Relaxed surfaces of Al2ScGaO6 (Pna21)

Miller indices refer to the conventional cell with roughly a = 5.1 Å, b = 8.6 Å, c = 9.3 Å. A slab's termination, or an adsorbate's site, needn't be the most stable one. Unless it was free, the lattice is the bulk crystal's, which may come from another functional.

A (011) slab (16 Al, 8 Ga, 48 O and 8 Sc atoms), relaxed in r2SCAN with the first 32 atoms held:
80
Lattice="4.978 0 0 0 12.7224 0 0 0 27.1988" pbc="T T F"
O 0.697 3.09 11.428
O 1.792 9.451 11.428
O 4.801 0.529 11.777
Al 4.083 2.291 11.797
O 2.666 6.89 11.777
Al 3.384 8.652 11.797
Ga 1.564 0.152 12.196
Ga 0.925 6.513 12.196
O 3.222 4.056 12.298
O 4.245 10.417 12.298
O 2.528 1.639 12.742
O 4.939 8 12.742
Al 1.543 3.322 12.995
Al 0.946 9.683 12.995
O 0.733 5.078 13.41
O 1.756 11.439 13.41
O 4.867 2.649 13.789
O 2.6 9.01 13.789
Al 4.032 4.322 14.083
Al 3.435 10.683 14.083
O 3.186 5.864 14.445
O 4.281 12.225 14.445
Sc 3.44 1.264 14.672
O 2.378 3.474 14.687
Sc 4.027 7.626 14.672
O 0.111 9.835 14.687
Al 1.594 5.429 15.21
Al 0.895 11.79 15.21
O 1.617 0.714 15.304
O 0.872 7.075 15.304
O 0.039 4.432 15.781
O 2.45 10.793 15.781
O 2.949 3.184 7.509
O 4.518 9.545 7.509
O 4.297 6.26 7.863
O 3.17 12.621 7.863
Al 3.671 4.619 8.108
Al 3.796 10.981 8.108
Sc 3.987 1.68 8.251
Sc 3.48 8.041 8.251
O 0.303 4.136 8.586
O 2.186 10.497 8.586
O 0.917 1.155 8.731
O 1.572 7.516 8.731
Al 0.844 5.888 8.978
Al 1.645 12.249 8.978
O 2.504 4.995 9.473
O 4.963 11.356 9.473
Sc 1.558 2.925 9.613
Sc 0.931 9.286 9.613
O 3.418 2.243 10.088
O 4.049 8.604 10.088
O 0.137 5.919 10.633
O 2.352 12.28 10.633
Ga 3.415 5.393 11.06
Ga 4.052 11.755 11.06
Sc 0.99 2.483 16.091
Sc 1.499 8.844 16.091
O 4.21 1.617 16.412
O 3.257 7.978 16.412
O 2.24 5.317 17.016
O 0.249 11.678 17.016
Ga 3.988 4.875 17.332
Ga 3.479 11.236 17.332
O 1.977 2.415 17.819
O 0.512 8.776 17.819
Al 3.593 1.637 18.074
Al 3.874 7.998 18.074
O 4.321 3.367 18.313
O 4.692 6.327 18.252
O 3.146 9.728 18.313
O 2.775 12.688 18.252
Ga 1.504 5.939 18.754
Ga 0.985 12.301 18.754
Al 0.863 2.949 19.079
Al 1.626 9.31 19.079
O 0.107 1.202 19.201
O 2.382 7.563 19.201
O 1.491 4.42 19.739
O 0.998 10.781 19.739

A (100) slab (24 Al, 12 Ga, 72 O and 12 Sc atoms), relaxed in r2SCAN:
120
Lattice="8.6101 0 0 0 9.3661 0 0 0 29.9114" pbc="T T F"
O 0.01 0.837 7.51
O 2.78 0.943 7.663
O 5.733 1.051 7.773
Ga 1.261 2.057 8.115
O 4.619 4.657 8.174
Sc 1.441 8.807 8.23
O 7.603 3.568 8.301
O 1.664 3.812 8.278
Al 4.281 0.118 8.418
Al 7.162 0.131 8.455
Sc 5.834 2.965 8.643
O 5.73 8.111 8.714
O 3.138 8.08 8.911
Ga 5.568 6.222 8.979
Al 0.092 4.584 9.236
Al 3.026 4.668 9.192
O 8.428 8.374 9.23
O 7.285 5.835 9.704
O 1.377 1.073 9.926
O 1.586 5.646 9.901
O 4.424 1.023 10.001
O 7.082 0.936 10.14
O 4.225 5.807 10.239
O 5.736 3.509 10.665
O 3.015 3.604 10.731
Ga 2.918 1.709 10.809
O 0.229 3.669 10.767
Sc 2.96 7.324 10.819
Al 0.064 9.277 10.838
Al 5.671 0.081 11.035
Sc 7.328 2.637 11.489
Ga 7.307 6.458 11.455
O 1.295 8.166 11.55
Al 4.598 4.573 11.584
Al 1.469 4.662 11.596
O 7.161 8.326 11.722
O 4.372 8.437 11.74
O 5.774 5.846 12.314
O 8.507 1.049 12.399
O 2.722 5.744 12.419
O 0.075 5.723 12.484
O 5.834 1.04 12.595
O 2.889 1.204 12.583
O 1.426 3.659 13.242
O 4.246 3.786 13.165
O 7.261 3.456 13.316
Al 4.087 9.296 13.341
Ga 1.303 1.775 13.369
Sc 1.245 7.302 13.372
Al 7.196 9.355 13.43
Al 2.923 4.688 14.018
Ga 5.664 6.468 14.025
Sc 5.581 2.63 14.052
Al 8.432 4.607 14.06
O 2.914 8.169 14.071
O 5.677 8.35 14.209
O 8.508 8.458 14.254
O 7.26 5.901 14.799
O 4.355 1.062 14.904
O 1.56 5.717 14.868
O 7.05 1.034 15.044
O 4.255 5.745 15.007
O 1.35 1.218 15.112
O 2.933 3.667 15.703
O 0.102 3.775 15.658
O 5.696 3.486 15.84
Al 5.687 0.005 15.893
Ga 2.946 1.785 15.886
Sc 3.029 7.313 15.86
Al 0.178 9.29 15.852
Sc 7.365 2.619 16.539
Al 1.414 4.672 16.482
Ga 7.307 6.458 16.543
Al 4.523 4.613 16.571
O 1.349 8.14 16.595
O 7.185 8.343 16.669
O 4.364 8.469 16.746
O 2.776 5.723 17.316
O 5.721 5.887 17.328
O 8.535 1.04 17.428
O 5.888 1.061 17.492
O 0.103 5.732 17.512
O 2.836 1.163 17.598
O 1.449 3.643 18.19
O 4.238 3.754 18.171
Al 4.012 9.256 18.327
Al 7.141 9.345 18.316
O 7.315 3.483 18.361
Sc 1.282 7.32 18.422
Ga 1.303 1.775 18.457
Al 2.939 4.764 18.877
Sc 5.65 2.641 19.093
Al 8.546 4.594 19.073
Ga 5.693 6.392 19.103
O 8.381 8.352 19.144
O 2.875 8.192 19.246
O 5.595 8.287 19.181
O 4.385 1.124 19.672
O 1.528 5.619 19.771
O 4.186 5.706 19.91
O 7.024 0.963 20.01
O 7.233 5.756 19.986
O 1.325 1.152 20.207
O 0.182 3.691 20.682
Al 8.518 9.267 20.675
Al 5.585 9.351 20.719
Ga 3.042 1.539 20.932
O 5.472 3.397 21
O 2.88 3.427 21.197
Sc 2.776 7.648 21.268
Al 1.448 4.814 21.457
Al 4.329 4.801 21.494
O 1.007 8.251 21.61
O 6.946 8.495 21.634
Sc 7.17 4.124 21.682
O 3.991 9.34 21.738
Ga 7.349 6.74 21.796
O 2.877 5.734 22.139
O 5.831 5.626 22.249
O 8.6 5.52 22.402

A (001) slab (16 Al, 8 Ga, 48 O and 8 Sc atoms), relaxed in r2SCAN with the first 40 atoms held:
80
Lattice="4.978 0 0 0 8.6101 0 0 0 32.7754" pbc="T T F"
Sc 4.027 5.561 12.133
Sc 1.538 7.354 12.133
O 0.872 5.653 12.966
O 3.361 7.262 12.966
O 3.222 1.397 13.154
O 0.733 2.908 13.154
O 0.697 0.103 13.276
O 3.186 4.202 13.276
Al 1.594 4.47 14.115
Al 4.083 8.445 14.115
Al 1.543 1.414 14.166
Al 4.032 2.891 14.166
O 2.528 0.089 15.234
O 4.867 1.543 15.199
O 2.378 2.762 15.199
O 0.039 4.216 15.234
O 2.312 5.678 15.398
O 4.801 7.237 15.398
Ga 4.053 5.624 15.959
Ga 1.564 7.291 15.959
Sc 3.44 1.256 16.816
Sc 0.951 3.049 16.816
O 1.617 1.348 17.649
O 4.106 2.957 17.649
O 4.245 5.702 17.837
O 1.756 7.213 17.837
O 1.792 4.408 17.959
O 4.281 8.507 17.959
Al 0.895 0.165 18.798
Al 3.384 4.14 18.798
Al 0.946 5.719 18.85
Al 3.435 7.196 18.85
O 4.939 4.394 19.918
O 2.6 5.848 19.882
O 0.111 7.067 19.882
O 2.45 8.521 19.918
O 0.177 1.373 20.081
O 2.666 2.932 20.081
Ga 3.413 1.319 20.642
Ga 0.925 2.986 20.642
Sc 3.143 1.069 7.749
Sc 0.654 3.236 7.749
O 1.272 1.412 8.11
O 3.761 2.893 8.11
O 1.755 4.524 8.524
O 4.244 8.391 8.524
O 4.23 5.62 8.557
O 1.741 7.295 8.557
Al 0.873 5.848 9.395
Al 3.362 7.067 9.395
Al 0.817 0.04 9.457
Al 3.306 4.265 9.457
O 4.902 4.316 10.528
O 2.552 5.804 10.541
O 0.063 7.111 10.541
O 2.413 8.599 10.528
O 0.106 1.392 10.616
O 2.595 2.913 10.616
Ga 3.383 1.341 11.3
Ga 0.894 2.965 11.3
Sc 4.048 5.573 21.498
Sc 1.559 7.342 21.498
O 3.164 1.375 22.467
O 0.675 2.93 22.467
O 0.819 5.703 22.474
O 3.308 7.212 22.474
O 3.194 4.372 22.749
O 0.705 8.543 22.749
Al 1.503 4.315 23.63
Al 3.992 8.6 23.63
Al 1.506 1.44 23.667
Al 3.995 2.865 23.667
O 4.824 1.447 24.408
O 2.335 2.858 24.408
Ga 3.92 5.605 24.525
Ga 1.431 7.31 24.525
O 2.443 0.153 24.626
O 4.932 4.152 24.626
O 2.146 5.67 24.842
O 4.635 7.245 24.842

A (010) slab (16 Al, 8 Ga, 48 O and 8 Sc atoms), relaxed in r2SCAN with the first 46 atoms held:
80
Lattice="4.978 0 0 0 9.3661 0 0 0 32.1493" pbc="T T F"
Sc 3.44 2.014 11.692
O 1.617 1.181 11.784
Al 1.543 4.663 11.85
O 3.222 5.676 11.833
Ga 3.413 7.554 11.755
O 0.177 8.115 11.809
O 4.867 3.631 11.979
O 2.378 3.631 13.198
Al 4.032 4.663 13.327
O 0.733 5.676 13.344
O 4.106 1.181 13.393
Ga 0.925 7.554 13.422
O 2.666 8.115 13.367
Sc 0.951 2.014 13.485
Al 3.384 0.032 14.576
O 3.186 5.554 14.638
O 0.039 3.595 14.652
O 1.792 0.871 14.844
O 4.939 8.278 14.83
Al 1.594 4.715 14.906
Sc 4.027 6.697 15.997
O 4.245 0.992 16.138
Ga 4.053 2.871 16.06
O 2.312 3.432 16.114
O 0.872 5.864 16.089
Al 0.946 9.346 16.155
O 2.6 8.314 16.284
O 0.111 8.314 17.503
O 1.756 0.992 17.649
Al 3.435 9.346 17.632
Ga 1.564 2.871 17.727
O 4.801 3.432 17.672
O 3.361 5.864 17.698
Sc 1.538 6.697 17.79
O 4.281 0.871 18.943
Al 4.083 4.715 18.881
O 2.45 8.278 18.957
O 2.528 3.595 19.135
O 0.697 5.554 19.149
Al 0.895 0.032 19.211
Sc 3.44 2.014 20.302
O 1.617 1.181 20.394
O 3.222 5.676 20.443
Ga 3.413 7.554 20.365
O 0.177 8.115 20.419
Al 1.543 4.663 20.46
O 4.805 1.074 7.087
O 2.431 3.118 7.417
Ga 4.096 2.601 7.611
O 2.408 8.397 7.731
Al 1.007 0.066 7.847
O 0.076 8.364 8.948
O 4.926 3.516 8.957
O 3.267 5.787 9.036
Sc 1.638 6.698 9.029
Ga 1.683 2.934 9.074
Al 3.393 9.119 9.092
O 1.805 1.029 9.158
Al 4.088 4.777 10.223
O 4.24 0.88 10.265
O 2.407 8.2 10.366
O 2.585 3.591 10.533
O 0.728 5.569 10.473
Al 0.859 0.036 10.628
O 4.879 3.654 20.574
O 2.422 3.642 21.818
O 2.565 8.061 21.937
O 4.222 1.124 21.956
Al 4.082 4.512 22.014
O 0.716 5.766 21.975
Ga 0.803 7.654 22.079
Sc 1.04 1.964 22.311
Al 3.334 9.359 22.902
O 0.228 3.607 23.239
Al 1.513 4.834 23.354
O 3.225 5.405 23.405
O 4.624 8.17 23.491
O 1.985 0.792 23.579
Sc 4.237 6.54 24.584
O 0.963 5.837 24.761

A (010) slab (32 Al, 16 Ga, 96 O and 16 Sc atoms), relaxed in r2SCAN:
160
Lattice="9.3661 0 0 0 9.9559 0 0 0 32.4508" pbc="T T F"
O 0.482 8.155 7.543
O 3.8 9.884 7.541
O 8.365 5.145 7.769
O 4.629 6.587 7.769
Al 0.024 6.563 7.954
Al 4.424 8.395 8.151
Sc 6.439 5.809 8.568
O 1.305 5.499 8.676
Ga 2.896 0.889 8.759
O 3.268 2.642 8.834
O 6.002 9 8.752
Sc 6.737 0.997 8.881
O 5.987 4.067 8.944
Ga 3.136 6.007 8.874
O 1.078 0.594 9.064
O 8.316 2.493 9.107
Al 9.232 4.108 9.062
Al 0.198 8.985 9.059
O 3.101 7.824 9.225
O 8.356 7.247 9.347
O 8.197 9.929 9.936
Al 0.049 1.544 10.312
O 0.998 3.227 10.437
Ga 2.926 3.366 10.426
O 5.842 6.586 10.433
O 5.871 1.578 10.46
O 8.409 4.881 10.524
O 3.497 5.136 10.468
Sc 6.72 8.355 10.541
O 3.424 0.24 10.601
Sc 6.717 3.489 10.626
O 0.872 8.228 10.676
Al 9.193 6.57 10.801
Ga 2.734 8.539 10.848
Al 4.737 0.888 11.721
Al 4.733 5.881 11.668
O 0.748 0.682 11.784
O 8.276 2.532 11.794
O 0.922 5.696 11.867
O 3.624 2.488 11.966
Al 0.055 4.061 12.043
O 5.583 4.323 12.015
O 3.615 7.427 12.047
O 8.204 7.572 11.972
O 5.608 9.236 11.956
Al 0.048 9.055 12.264
Sc 2.026 1.525 13.075
Ga 7.597 1.602 13.219
O 1.192 3.331 13.239
Sc 2.082 6.492 13.242
O 5.709 1.756 13.261
Al 4.67 3.445 13.283
O 8.154 4.807 13.326
Ga 7.519 6.516 13.348
O 5.675 6.73 13.309
O 1.255 8.345 13.318
Al 4.712 8.413 13.311
O 8.133 9.807 13.342
O 3.675 0.106 13.437
O 3.631 5.07 13.481
O 3.673 2.591 14.653
O 3.664 7.584 14.698
Al 4.699 0.96 14.777
O 5.703 4.245 14.811
Al 4.68 5.916 14.81
O 5.708 9.225 14.821
O 1.237 0.894 14.851
O 8.147 2.309 14.856
Sc 2.043 3.986 14.945
Ga 7.58 4.046 14.928
O 1.213 5.828 14.912
O 8.152 7.305 14.901
Ga 7.572 9.037 14.936
Sc 2.072 9.025 15.015
Al 0.076 1.598 16.051
O 5.603 1.792 16.093
O 3.619 4.932 16.124
Al 0.077 6.567 16.098
O 5.59 6.767 16.111
O 3.652 9.923 16.129
O 8.335 0.033 16.322
O 0.907 3.189 16.34
O 8.302 5.024 16.327
Al 4.76 3.389 16.353
O 0.92 8.164 16.357
Al 4.759 8.358 16.4
Sc 6.755 0.931 17.436
Ga 2.889 0.919 17.515
O 3.469 2.651 17.55
O 5.897 4.128 17.539
Ga 2.897 5.91 17.523
Sc 6.726 5.97 17.505
O 1.025 0.731 17.629
Al 9.363 4.04 17.64
O 1.02 5.711 17.64
O 3.464 7.647 17.594
O 5.92 9.062 17.6
Al 0.016 8.996 17.674
O 8.347 2.372 17.753
O 8.356 7.365 17.798
O 8.314 4.886 18.97
O 8.358 9.85 19.014
O 3.45 0.149 19.109
Al 0.029 1.543 19.14
O 5.938 1.611 19.133
O 0.992 3.226 19.141
Ga 2.836 3.44 19.102
O 3.471 5.149 19.124
Sc 6.765 3.464 19.209
Al 9.353 6.511 19.168
O 5.875 6.625 19.212
O 1.026 8.199 19.19
Ga 2.914 8.353 19.232
Sc 6.709 8.431 19.376
Al 4.731 0.901 20.187
O 8.298 2.528 20.404
O 0.9 5.633 20.436
Al 4.738 5.894 20.407
O 0.925 0.72 20.494
O 3.521 2.384 20.478
O 8.307 7.468 20.485
O 5.605 4.26 20.583
O 3.593 7.424 20.656
Al 0.054 9.068 20.73
O 5.431 9.274 20.667
Al 0.05 4.074 20.783
Ga 7.417 1.416 21.602
Al 4.51 3.386 21.65
O 5.555 1.728 21.775
Sc 2.033 6.467 21.824
Sc 2.037 1.601 21.91
O 3.726 5.075 21.926
O 8.107 9.716 21.85
O 1.158 3.37 22.018
O 8.18 4.82 21.982
Ga 7.609 6.59 22.024
O 5.681 6.729 22.014
O 1.188 8.378 21.991
Al 4.732 8.412 22.138
O 3.514 0.027 22.515
O 3.673 2.709 23.104
O 7.784 2.132 23.225
O 3.633 7.463 23.343
Al 4.881 0.971 23.392
Al 4.549 5.848 23.389
O 5.761 9.362 23.387
O 1.304 5.889 23.506
Ga 7.819 3.949 23.577
O 7.951 7.314 23.616
Sc 2.054 8.959 23.57
O 1.319 0.955 23.699
Ga 7.579 9.067 23.692
O 5.989 4.457 23.775
Sc 1.756 4.146 23.882
Al 9.107 1.56 24.299
Al 4.707 3.393 24.497
O 9.312 3.369 24.682
O 3.682 4.811 24.682
O 8.483 0.072 24.909
O 5.165 1.801 24.908
